Relaxed structures from a DFT study of these cases:
- AsH3 adsorbed on Si(100)-(2×1), with one Cl on each dimer atom
- the reaction Cl* + AsH3 → AsH2* + HCl on Si(100)-(2×1), with one Cl on each dimer atom
- the reaction AsH3 → AsH2* + H* (opening one of the surface's Si-Si bonds) on Si(100)-(2×1), with one Cl on each dimer atom

They can include metastable forms and reference structures, such as a clean host or a free molecule. Learned potentials proposed many of the starting structures, and made any amorphous part.

A slab (AsCl8H19Si56), relaxed in r2SCAN+rVV10 with the first 32 atoms held:
84
Lattice="10.8715 0 0 0 10.8715 0 0 0 27.5" pbc="T T F"
H 0.805 0.805 6.004
H 6.24 0.804 6
H 1.913 1.913 6.004
H 7.35 1.914 6
H 3.523 3.523 6.004
H 8.958 3.522 6
H 4.63 4.63 6.004
H 10.068 4.632 6
H 0.804 6.24 6
H 6.241 6.241 6.004
H 7.348 7.348 6.004
H 1.914 7.35 6
H 3.522 8.958 6
H 8.959 8.959 6.004
H 4.632 10.068 6
H 10.066 10.066 6.004
Si 0 0 6.927
Si 5.436 0 6.927
Si 2.718 2.718 6.927
Si 8.154 2.718 6.927
Si 0 5.436 6.927
Si 5.436 5.436 6.927
Si 2.718 8.154 6.927
Si 8.154 8.154 6.927
Si 4.077 1.359 8.286
Si 9.513 1.359 8.286
Si 1.359 4.077 8.286
Si 6.795 4.077 8.286
Si 4.077 6.795 8.286
Si 9.513 6.795 8.286
Si 1.359 9.513 8.286
Si 6.795 9.513 8.286
Si 8.132 0.022 9.643
Si 5.458 2.696 9.643
Si 10.85 2.74 9.643
Si 8.176 5.414 9.643
Si 2.696 5.458 9.643
Si 0.022 8.132 9.643
Si 5.414 8.176 9.643
Si 2.74 10.85 9.643
Si 1.359 1.359 10.922
Si 4.077 4.077 10.922
Si 6.795 6.795 10.922
Si 9.512 9.513 10.922
Si 6.795 1.359 11.077
Si 9.513 4.077 11.077
Si 1.359 6.795 11.077
Si 4.077 9.513 11.077
Si -0.001 0.001 12.243
Si 2.718 2.718 12.244
Si 5.436 5.435 12.243
Si 8.154 8.154 12.243
Si 5.436 0.001 12.474
Si 8.154 2.718 12.474
Si 0 5.436 12.473
Si 2.718 8.154 12.473
Si 9.579 1.294 13.725
Si 4.011 1.424 13.725
Si 1.424 4.011 13.724
Si 6.729 4.143 13.725
Si 4.143 6.73 13.723
Si 9.447 6.861 13.724
Si 6.861 9.448 13.724
Si 1.294 9.58 13.722
Si 2.216 0.502 14.939
Si 0.505 2.214 14.938
Si 4.932 3.222 14.937
Si 3.222 4.933 14.934
Si 7.65 5.941 14.937
Si 5.939 7.651 14.936
Si 10.369 8.658 14.935
Si 8.658 10.368 14.937
Cl 0.008 2.712 16.873
Cl 5.426 2.726 16.873
Cl 2.724 5.43 16.871
Cl 8.147 5.446 16.873
Cl 5.433 8.148 16.869
Cl 0 8.162 16.87
Cl 2.709 10.861 16.869
Cl 8.16 10.864 16.872
H 1.624 7.109 19.485
As 2.837 7.992 19.706
H 3.759 6.789 19.75
H 2.642 7.956 21.21

A slab (AsCl8H19Si56), relaxed in r2SCAN+rVV10 with the first 32 atoms held:
84
Lattice="10.8715 0 0 0 10.8715 0 0 0 27.5" pbc="T T F"
H 0.805 0.805 6.004
H 6.24 0.804 6
H 1.913 1.913 6.004
H 7.35 1.914 6
H 3.523 3.523 6.004
H 8.958 3.522 6
H 4.63 4.63 6.004
H 10.068 4.632 6
H 0.804 6.24 6
H 6.241 6.241 6.004
H 7.348 7.348 6.004
H 1.914 7.35 6
H 3.522 8.958 6
H 8.959 8.959 6.004
H 4.632 10.068 6
H 10.066 10.066 6.004
Si 0 0 6.927
Si 5.436 0 6.927
Si 2.718 2.718 6.927
Si 8.154 2.718 6.927
Si 0 5.436 6.927
Si 5.436 5.436 6.927
Si 2.718 8.154 6.927
Si 8.154 8.154 6.927
Si 4.077 1.359 8.286
Si 9.513 1.359 8.286
Si 1.359 4.077 8.286
Si 6.795 4.077 8.286
Si 4.077 6.795 8.286
Si 9.513 6.795 8.286
Si 1.359 9.513 8.286
Si 6.795 9.513 8.286
Si 8.133 0.021 9.643
Si 5.458 2.696 9.641
Si 10.85 2.74 9.643
Si 8.175 5.414 9.642
Si 2.696 5.458 9.642
Si 0.022 8.131 9.642
Si 5.415 8.176 9.642
Si 2.739 10.85 9.643
Si 1.358 1.358 10.923
Si 4.077 4.077 10.922
Si 6.795 6.794 10.921
Si 9.513 9.513 10.922
Si 6.795 1.359 11.076
Si 9.513 4.076 11.076
Si 1.359 6.795 11.076
Si 4.077 9.513 11.076
Si 0 -0.001 12.246
Si 2.717 2.719 12.243
Si 5.438 5.435 12.244
Si 8.154 8.153 12.243
Si 5.436 0 12.471
Si 8.154 2.717 12.473
Si 0 5.435 12.473
Si 2.718 8.153 12.474
Si 9.578 1.293 13.725
Si 4.012 1.425 13.722
Si 1.425 4.013 13.726
Si 6.73 4.141 13.724
Si 4.143 6.729 13.724
Si 9.447 6.859 13.724
Si 6.862 9.448 13.723
Si 1.294 9.577 13.727
Si 2.215 0.504 14.937
Si 0.504 2.215 14.938
Si 4.933 3.22 14.939
Si 3.223 4.932 14.938
Si 7.65 5.938 14.937
Si 5.941 7.65 14.934
Si 10.365 8.659 14.935
Si 8.654 10.371 14.94
Cl 2.718 0.007 16.871
Cl 0.007 2.71 16.874
Cl 5.428 2.721 16.873
Cl 2.732 5.431 16.875
Cl 8.145 5.443 16.873
Cl 5.45 8.154 16.87
Cl 10.855 8.165 16.873
Cl 8.159 10.864 16.876
H 2.356 8.007 18.684
As 3.287 8.452 19.792
H 3.537 7.018 20.215
H 2.133 8.586 20.767

A slab (AsCl8H19Si56), relaxed in r2SCAN+rVV10 with the first 32 atoms held:
84
Lattice="10.8715 0 0 0 10.8715 0 0 0 27.5" pbc="T T F"
H 0.805 0.805 6.004
H 6.24 0.804 6
H 1.913 1.913 6.004
H 7.35 1.914 6
H 3.523 3.523 6.004
H 8.958 3.522 6
H 4.63 4.63 6.004
H 10.068 4.632 6
H 0.804 6.24 6
H 6.241 6.241 6.004
H 7.348 7.348 6.004
H 1.914 7.35 6
H 3.522 8.958 6
H 8.959 8.959 6.004
H 4.632 10.068 6
H 10.066 10.066 6.004
Si 0 0 6.927
Si 5.436 0 6.927
Si 2.718 2.718 6.927
Si 8.154 2.718 6.927
Si 0 5.436 6.927
Si 5.436 5.436 6.927
Si 2.718 8.154 6.927
Si 8.154 8.154 6.927
Si 4.077 1.359 8.286
Si 9.513 1.359 8.286
Si 1.359 4.077 8.286
Si 6.795 4.077 8.286
Si 4.077 6.795 8.286
Si 9.513 6.795 8.286
Si 1.359 9.513 8.286
Si 6.795 9.513 8.286
Si 8.134 0.021 9.644
Si 5.458 2.696 9.642
Si 10.85 2.74 9.644
Si 8.175 5.415 9.643
Si 2.696 5.458 9.643
Si 0.022 8.132 9.643
Si 5.415 8.176 9.643
Si 2.739 10.85 9.644
Si 1.357 1.358 10.925
Si 4.077 4.077 10.924
Si 6.796 6.795 10.923
Si 9.512 9.513 10.925
Si 6.795 1.359 11.077
Si 9.513 4.076 11.077
Si 1.359 6.795 11.078
Si 4.077 9.512 11.077
Si 2.717 2.719 12.247
Si 5.437 5.436 12.246
Si 8.154 8.153 12.249
Si 0 -0.001 12.251
Si 5.436 -0.001 12.474
Si 8.154 2.717 12.475
Si 0 5.436 12.476
Si 2.717 8.153 12.476
Si 9.577 1.293 13.731
Si 4.012 1.423 13.725
Si 1.424 4.013 13.73
Si 6.731 4.142 13.726
Si 4.142 6.729 13.728
Si 9.448 6.859 13.73
Si 6.861 9.447 13.73
Si 1.294 9.577 13.732
Si 2.216 0.504 14.943
Si 0.503 2.214 14.944
Si 4.934 3.22 14.938
Si 3.222 4.932 14.943
Si 7.651 5.937 14.942
Si 5.94 7.649 14.942
Si 10.366 8.659 14.945
Si 8.653 10.37 14.948
Cl 2.719 0.017 16.88
Cl 0.008 2.704 16.881
Cl 5.436 2.726 16.874
Cl 2.731 5.421 16.882
Cl 8.143 5.441 16.879
Cl 5.447 8.139 16.881
Cl 10.86 8.167 16.882
Cl 8.148 10.865 16.882
H 5.03 10.283 18.988
As 5.605 0.543 19.816
H 4.286 1.291 19.784
H 5.232 10.72 21.113

A slab (AsCl8H19Si56), relaxed in r2SCAN+rVV10 with the first 32 atoms held:
84
Lattice="10.8715 0 0 0 10.8715 0 0 0 27.5" pbc="T T F"
H 0.805 0.805 6.004
H 6.24 0.804 6
H 1.913 1.913 6.004
H 7.35 1.914 6
H 3.523 3.523 6.004
H 8.958 3.522 6
H 4.63 4.63 6.004
H 10.068 4.632 6
H 0.804 6.24 6
H 6.241 6.241 6.004
H 7.348 7.348 6.004
H 1.914 7.35 6
H 3.522 8.958 6
H 8.959 8.959 6.004
H 4.632 10.068 6
H 10.066 10.066 6.004
Si 0 0 6.927
Si 5.436 0 6.927
Si 2.718 2.718 6.927
Si 8.154 2.718 6.927
Si 0 5.436 6.927
Si 5.436 5.436 6.927
Si 2.718 8.154 6.927
Si 8.154 8.154 6.927
Si 4.077 1.359 8.286
Si 9.513 1.359 8.286
Si 1.359 4.077 8.286
Si 6.795 4.077 8.286
Si 4.077 6.795 8.286
Si 9.513 6.795 8.286
Si 1.359 9.513 8.286
Si 6.795 9.513 8.286
Si 8.132 0.022 9.643
Si 5.458 2.696 9.643
Si 10.85 2.74 9.643
Si 8.176 5.414 9.643
Si 2.696 5.458 9.643
Si 0.022 8.132 9.643
Si 5.414 8.176 9.643
Si 2.74 10.85 9.643
Si 1.36 1.36 10.923
Si 4.077 4.077 10.922
Si 6.795 6.795 10.922
Si 9.513 9.513 10.923
Si 6.795 1.359 11.077
Si 9.513 4.077 11.077
Si 1.359 6.795 11.077
Si 4.077 9.513 11.077
Si 0.001 0.001 12.245
Si 2.719 2.718 12.245
Si 5.436 5.436 12.243
Si 8.154 8.154 12.244
Si 5.436 0 12.474
Si 8.154 2.718 12.474
Si 0 5.436 12.474
Si 2.718 8.154 12.473
Si 9.579 1.294 13.726
Si 4.011 1.423 13.725
Si 1.425 4.011 13.725
Si 6.729 4.142 13.724
Si 4.143 6.729 13.723
Si 9.447 6.86 13.725
Si 6.861 9.448 13.725
Si 1.293 9.578 13.725
Si 2.215 0.502 14.939
Si 0.505 2.214 14.939
Si 4.932 3.221 14.937
Si 3.223 4.932 14.935
Si 7.649 5.94 14.935
Si 5.938 7.651 14.937
Si 10.369 8.656 14.938
Si 8.658 10.368 14.939
Cl 2.711 0.008 16.875
Cl 0.014 2.714 16.876
Cl 5.428 2.725 16.872
Cl 2.729 5.437 16.87
Cl 8.142 5.444 16.873
Cl 5.442 8.147 16.871
Cl 0.001 8.155 16.87
Cl 8.163 10.865 16.874
H 10.498 5.194 18.758
As 0.561 5.795 19.789
H 0.96 4.422 20.295
H 10.317 5.899 20.812

A slab (AsCl8H19Si56), relaxed in r2SCAN+rVV10 with the first 32 atoms held:
84
Lattice="10.8715 0 0 0 10.8715 0 0 0 27.5" pbc="T T F"
H 0.805 0.805 6.004
H 6.24 0.804 6
H 1.913 1.913 6.004
H 7.35 1.914 6
H 3.523 3.523 6.004
H 8.958 3.522 6
H 4.63 4.63 6.004
H 10.068 4.632 6
H 0.804 6.24 6
H 6.241 6.241 6.004
H 7.348 7.348 6.004
H 1.914 7.35 6
H 3.522 8.958 6
H 8.959 8.959 6.004
H 4.632 10.068 6
H 10.066 10.066 6.004
Si 0 0 6.927
Si 5.436 0 6.927
Si 2.718 2.718 6.927
Si 8.154 2.718 6.927
Si 0 5.436 6.927
Si 5.436 5.436 6.927
Si 2.718 8.154 6.927
Si 8.154 8.154 6.927
Si 4.077 1.359 8.286
Si 9.513 1.359 8.286
Si 1.359 4.077 8.286
Si 6.795 4.077 8.286
Si 4.077 6.795 8.286
Si 9.513 6.795 8.286
Si 1.359 9.513 8.286
Si 6.795 9.513 8.286
Si 8.132 0.022 9.643
Si 5.458 2.696 9.643
Si 10.85 2.74 9.643
Si 8.176 5.414 9.643
Si 2.696 5.458 9.642
Si 0.022 8.133 9.643
Si 5.414 8.176 9.642
Si 2.74 10.85 9.643
Si 1.359 1.359 10.922
Si 4.077 4.077 10.921
Si 6.794 6.795 10.921
Si 9.513 9.513 10.922
Si 6.795 1.359 11.077
Si 9.513 4.077 11.077
Si 1.359 6.795 11.077
Si 4.077 9.513 11.077
Si 0 0 12.244
Si 2.719 2.718 12.243
Si 5.435 5.436 12.243
Si 8.153 8.155 12.242
Si 5.436 0.001 12.474
Si 8.154 2.718 12.474
Si 0 5.436 12.472
Si 2.718 8.154 12.473
Si 9.578 1.294 13.725
Si 4.012 1.425 13.725
Si 1.425 4.012 13.722
Si 6.729 4.143 13.723
Si 4.143 6.73 13.723
Si 9.448 6.862 13.721
Si 6.861 9.448 13.724
Si 1.293 9.578 13.724
Si 2.215 0.503 14.937
Si 0.505 2.215 14.935
Si 4.932 3.223 14.937
Si 3.221 4.933 14.935
Si 7.65 5.941 14.933
Si 5.939 7.651 14.936
Si 10.369 8.656 14.938
Si 8.659 10.367 14.937
Cl 2.709 0.006 16.872
Cl 0.014 2.715 16.872
Cl 5.429 2.727 16.873
Cl 2.717 5.433 16.869
Cl 8.151 5.445 16.868
Cl 5.442 8.145 16.871
Cl 10.866 8.144 16.868
Cl 8.162 10.867 16.872
H 9.969 4.567 19.248
As 0.245 5.422 19.748
H 1.122 4.201 19.95
H 10.606 5.347 21.175

A slab (AsCl8H19Si56), relaxed in r2SCAN+rVV10 with the first 32 atoms held:
84
Lattice="10.8715 0 0 0 10.8715 0 0 0 27.5" pbc="T T F"
H 0.805 0.805 6.004
H 6.24 0.804 6
H 1.913 1.913 6.004
H 7.35 1.914 6
H 3.523 3.523 6.004
H 8.958 3.522 6
H 4.63 4.63 6.004
H 10.068 4.632 6
H 0.804 6.24 6
H 6.241 6.241 6.004
H 7.348 7.348 6.004
H 1.914 7.35 6
H 3.522 8.958 6
H 8.959 8.959 6.004
H 4.632 10.068 6
H 10.066 10.066 6.004
Si 0 0 6.927
Si 5.436 0 6.927
Si 2.718 2.718 6.927
Si 8.154 2.718 6.927
Si 0 5.436 6.927
Si 5.436 5.436 6.927
Si 2.718 8.154 6.927
Si 8.154 8.154 6.927
Si 4.077 1.359 8.286
Si 9.513 1.359 8.286
Si 1.359 4.077 8.286
Si 6.795 4.077 8.286
Si 4.077 6.795 8.286
Si 9.513 6.795 8.286
Si 1.359 9.513 8.286
Si 6.795 9.513 8.286
Si 8.133 0.021 9.643
Si 5.458 2.696 9.641
Si 10.85 2.74 9.643
Si 8.175 5.415 9.642
Si 2.696 5.458 9.642
Si 0.022 8.131 9.642
Si 5.415 8.176 9.642
Si 2.739 10.85 9.642
Si 1.358 1.358 10.922
Si 4.078 4.077 10.922
Si 6.795 6.795 10.921
Si 9.512 9.512 10.922
Si 6.794 1.359 11.076
Si 9.513 4.078 11.076
Si 1.359 6.796 11.077
Si 4.077 9.513 11.076
Si 2.718 2.718 12.242
Si 5.437 5.436 12.244
Si 8.153 8.153 12.245
Si 0 10.87 12.244
Si 5.435 0 12.473
Si 8.152 2.719 12.472
Si -0.001 5.437 12.473
Si 2.718 8.154 12.474
Si 9.576 1.293 13.721
Si 4.011 1.424 13.724
Si 1.426 4.014 13.721
Si 6.729 4.143 13.724
Si 4.142 6.729 13.725
Si 9.447 6.86 13.728
Si 6.859 9.447 13.724
Si 1.293 9.578 13.727
Si 2.213 0.505 14.939
Si 0.503 2.216 14.929
Si 4.933 3.221 14.939
Si 3.221 4.932 14.938
Si 7.649 5.939 14.94
Si 5.938 7.651 14.94
Si 10.365 8.661 14.939
Si 8.653 10.371 14.936
Cl 2.697 0.018 16.88
Cl 0.005 2.72 16.864
Cl 5.431 2.722 16.872
Cl 2.723 5.428 16.872
Cl 8.146 5.439 16.875
Cl 5.439 8.151 16.874
Cl 10.855 8.176 16.879
Cl 8.158 10.868 16.871
H 10.114 0.144 19.48
H 8.825 1.887 19.476
As 10.091 1.475 20.203
H 9.286 0.89 21.348

A slab (AsCl7H18Si56), relaxed in r2SCAN+rVV10 with the first 32 atoms held:
82
Lattice="10.8715 0 0 0 10.8715 0 0 0 27.5" pbc="T T F"
H 0.805 0.805 6.004
H 6.24 0.804 6
H 1.913 1.913 6.004
H 7.35 1.914 6
H 3.523 3.523 6.004
H 8.958 3.522 6
H 4.63 4.63 6.004
H 10.068 4.632 6
H 0.804 6.24 6
H 6.241 6.241 6.004
H 7.348 7.348 6.004
H 1.914 7.35 6
H 3.522 8.958 6
H 8.959 8.959 6.004
H 4.632 10.068 6
H 10.066 10.066 6.004
Si 0 0 6.927
Si 5.436 0 6.927
Si 2.718 2.718 6.927
Si 8.154 2.718 6.927
Si 0 5.436 6.927
Si 5.436 5.436 6.927
Si 2.718 8.154 6.927
Si 8.154 8.154 6.927
Si 4.077 1.359 8.286
Si 9.513 1.359 8.286
Si 1.359 4.077 8.286
Si 6.795 4.077 8.286
Si 4.077 6.795 8.286
Si 9.513 6.795 8.286
Si 1.359 9.513 8.286
Si 6.795 9.513 8.286
Si 8.131 0.023 9.642
Si 5.458 2.696 9.644
Si 10.848 2.74 9.644
Si 8.175 5.415 9.641
Si 2.699 5.455 9.642
Si 0.023 8.132 9.643
Si 5.414 8.178 9.644
Si 2.739 10.851 9.641
Si 1.36 1.359 10.921
Si 4.078 4.075 10.925
Si 6.795 6.794 10.92
Si 9.512 9.513 10.919
Si 6.796 1.358 11.08
Si 9.506 4.075 11.078
Si 1.362 6.792 11.074
Si 4.079 9.52 11.079
Si -0.001 0 12.24
Si 2.722 2.711 12.246
Si 5.442 5.433 12.244
Si 8.153 8.154 12.24
Si 5.434 0.008 12.483
Si 8.146 2.72 12.483
Si 0.002 5.431 12.467
Si 2.723 8.153 12.467
Si 9.579 1.293 13.725
Si 4.024 1.447 13.743
Si 1.424 4.006 13.717
Si 6.707 4.131 13.74
Si 4.148 6.73 13.717
Si 9.453 6.859 13.714
Si 6.86 9.446 13.725
Si 1.296 9.574 13.713
Si 2.223 0.495 14.921
Si 0.512 2.207 14.935
Si 3.218 4.936 14.921
Si 7.659 5.931 14.92
Si 5.947 7.642 14.935
Si 10.373 8.653 14.929
Si 8.665 10.361 14.93
Si 4.925 3.231 15.007
Cl 2.65 5.505 16.824
Cl 0.033 2.692 16.881
Cl 8.192 5.427 16.852
Cl 5.462 8.117 16.883
Cl 10.855 8.168 16.872
Cl 2.723 10.829 16.853
Cl 8.182 10.843 16.874
As 5.465 2.694 17.262
H 3.986 2.621 17.602
H 5.512 4.172 17.611

A slab (AsCl8H19Si56), relaxed in r2SCAN+rVV10 with the first 32 atoms held:
84
Lattice="10.8715 0 0 0 10.8715 0 0 0 27.5" pbc="T T F"
H 0.805 0.805 6.004
H 6.24 0.804 6
H 1.913 1.913 6.004
H 7.35 1.914 6
H 3.523 3.523 6.004
H 8.958 3.522 6
H 4.63 4.63 6.004
H 10.068 4.632 6
H 0.804 6.24 6
H 6.241 6.241 6.004
H 7.348 7.348 6.004
H 1.914 7.35 6
H 3.522 8.958 6
H 8.959 8.959 6.004
H 4.632 10.068 6
H 10.066 10.066 6.004
Si 0 0 6.927
Si 5.436 0 6.927
Si 2.718 2.718 6.927
Si 8.154 2.718 6.927
Si 0 5.436 6.927
Si 5.436 5.436 6.927
Si 2.718 8.154 6.927
Si 8.154 8.154 6.927
Si 4.077 1.359 8.286
Si 9.513 1.359 8.286
Si 1.359 4.077 8.286
Si 6.795 4.077 8.286
Si 4.077 6.795 8.286
Si 9.513 6.795 8.286
Si 1.359 9.513 8.286
Si 6.795 9.513 8.286
Si 8.136 0.017 9.639
Si 5.454 2.696 9.64
Si 10.867 2.74 9.64
Si 8.17 5.423 9.637
Si 0.026 8.128 9.648
Si 5.412 8.165 9.639
Si 2.729 10.861 9.646
Si 2.693 5.46 9.651
Si 4.076 4.074 10.928
Si 6.784 6.787 10.935
Si 9.517 9.511 10.924
Si 1.375 1.383 10.954
Si 9.544 4.108 11.042
Si 6.793 1.355 11.061
Si 1.361 6.797 11.097
Si 4.039 9.478 11.051
Si 0.012 -0.001 12.244
Si 8.151 8.149 12.243
Si 2.732 2.755 12.303
Si 5.43 5.413 12.264
Si 8.205 2.733 12.392
Si 5.409 10.825 12.401
Si 10.868 5.451 12.5
Si 2.709 8.144 12.517
Si 4.01 1.333 13.684
Si 9.58 1.325 13.673
Si 6.834 4.143 13.658
Si 6.816 9.441 13.678
Si 1.422 4.048 13.792
Si 4.147 6.69 13.76
Si 9.448 6.9 13.761
Si 1.249 9.574 13.772
Si 5.255 2.921 14.845
Si 0.481 2.219 14.941
Si 7.66 5.946 14.943
Si 5.938 7.649 14.936
Si 8.553 10.461 14.855
Si 2.196 0.502 14.952
H 4.196 3.978 14.99
Si 10.233 8.777 14.974
Si 2.794 5.381 15.207
Cl 1.622 7.012 15.828
Cl 5.826 2.444 16.749
Cl 8.022 0.09 16.775
Cl 2.711 0.036 16.894
Cl 10.771 2.655 16.872
Cl 8.135 5.425 16.878
Cl 5.431 8.145 16.872
Cl 10.304 8.614 17.04
H 3.041 3.239 17.189
As 3.312 4.71 17.444
H 1.866 4.964 17.823
